Relaxed structures: P63/mmc Tl(10-10) on I4/mmm Bi2O2Se(112)

2 cells of Tl(10-10) on 1 of Bi2O2Se(112), with [0001] along [1-10]; the film is strained by −0.7% and −4.2% in the plane and +4.7% along its normal. The learned potential PET-MAD placed the film on the substrate, for up to three pairs of terminations. DFT then relaxed up to 6 Å on each side of the interface, with the rest of the substrate held and the rest of the film rigid, and the same atoms of each slab alone.

The interface (Bi18O18Se9Tl16), relaxed in r2SCAN+rVV10:
61
Lattice="5.4935 0 0 0 6.7008 0 0 0 48" pbc="T T F"
Bi 2.745 0.804 7.266
Se 5.486 2.231 7.627
O 1.435 5.794 7.604
O 4.054 5.794 7.603
Bi 2.744 4.15 8.238
Bi 5.492 6.309 9.19
Se 2.746 1.183 9.991
O 1.396 4.517 10.009
O 4.093 4.517 10.007
Bi 0.001 2.854 10.693
Bi 2.747 5.119 11.788
Se 0 0.055 12.524
O 1.373 3.405 12.524
O 4.12 3.405 12.524
Bi 2.747 1.692 13.259
Bi 0 3.993 14.293
O 1.373 2.279 15.029
O 4.12 2.279 15.029
Se 2.747 5.63 15.029
Bi 0 0.566 15.765
Bi 2.747 2.867 16.799
O 1.373 1.153 17.535
O 4.12 1.153 17.535
Se 0 4.504 17.535
Bi 2.747 6.141 18.27
Bi 0 1.741 19.304
O 1.373 0.027 20.04
O 4.12 0.027 20.04
Se 2.747 3.378 20.04
Bi 0 5.015 20.776
Bi 2.747 0.615 21.81
Se 0 2.252 22.545
O 1.373 5.602 22.545
O 4.12 5.602 22.545
Bi 2.746 3.898 23.28
Bi 5.493 6.204 24.31
Se 2.746 1.119 25.027
O 1.385 4.494 25.064
O 4.106 4.495 25.064
Bi 5.491 2.748 25.866
Bi 2.745 4.971 26.782
Se 5.492 0.063 27.509
O 1.408 3.304 27.521
O 4.081 3.303 27.52
Bi 2.744 1.632 28.075
Tl 5.487 4.125 29.659
Tl 5.485 0.818 30.41
Tl 2.737 2.549 31.332
Tl 2.738 5.809 31.284
Tl 5.482 2.673 33.236
Tl 5.482 5.948 33.305
Tl 2.735 0.941 34.379
Tl 2.734 4.297 34.447
Tl 5.481 1.014 36.332
Tl 5.481 4.364 36.332
Tl 2.736 2.701 37.567
Tl 2.736 6.051 37.567
Tl 5.485 2.681 39.504
Tl 5.485 6.032 39.504
Tl 2.737 1.013 40.717
Tl 2.737 4.364 40.717

The strained slab of P63/mmc Tl(10-10) alone (Tl16), relaxed in r2SCAN+rVV10:
16
Lattice="5.4935 0 0 0 6.7008 0 0 0 24" pbc="T T F"
Tl 5.468 4.323 6.85
Tl 5.468 0.972 6.854
Tl 2.721 2.644 7.925
Tl 2.721 5.993 7.931
Tl 5.468 2.631 9.891
Tl 5.468 5.981 9.892
Tl 2.721 0.96 11.033
Tl 2.721 4.309 11.035
Tl 5.468 0.834 12.951
Tl 5.468 4.184 12.951
Tl 2.723 2.52 14.185
Tl 2.723 5.871 14.185
Tl 5.472 2.501 16.122
Tl 5.472 5.851 16.122
Tl 2.724 0.833 17.336
Tl 2.724 4.183 17.336
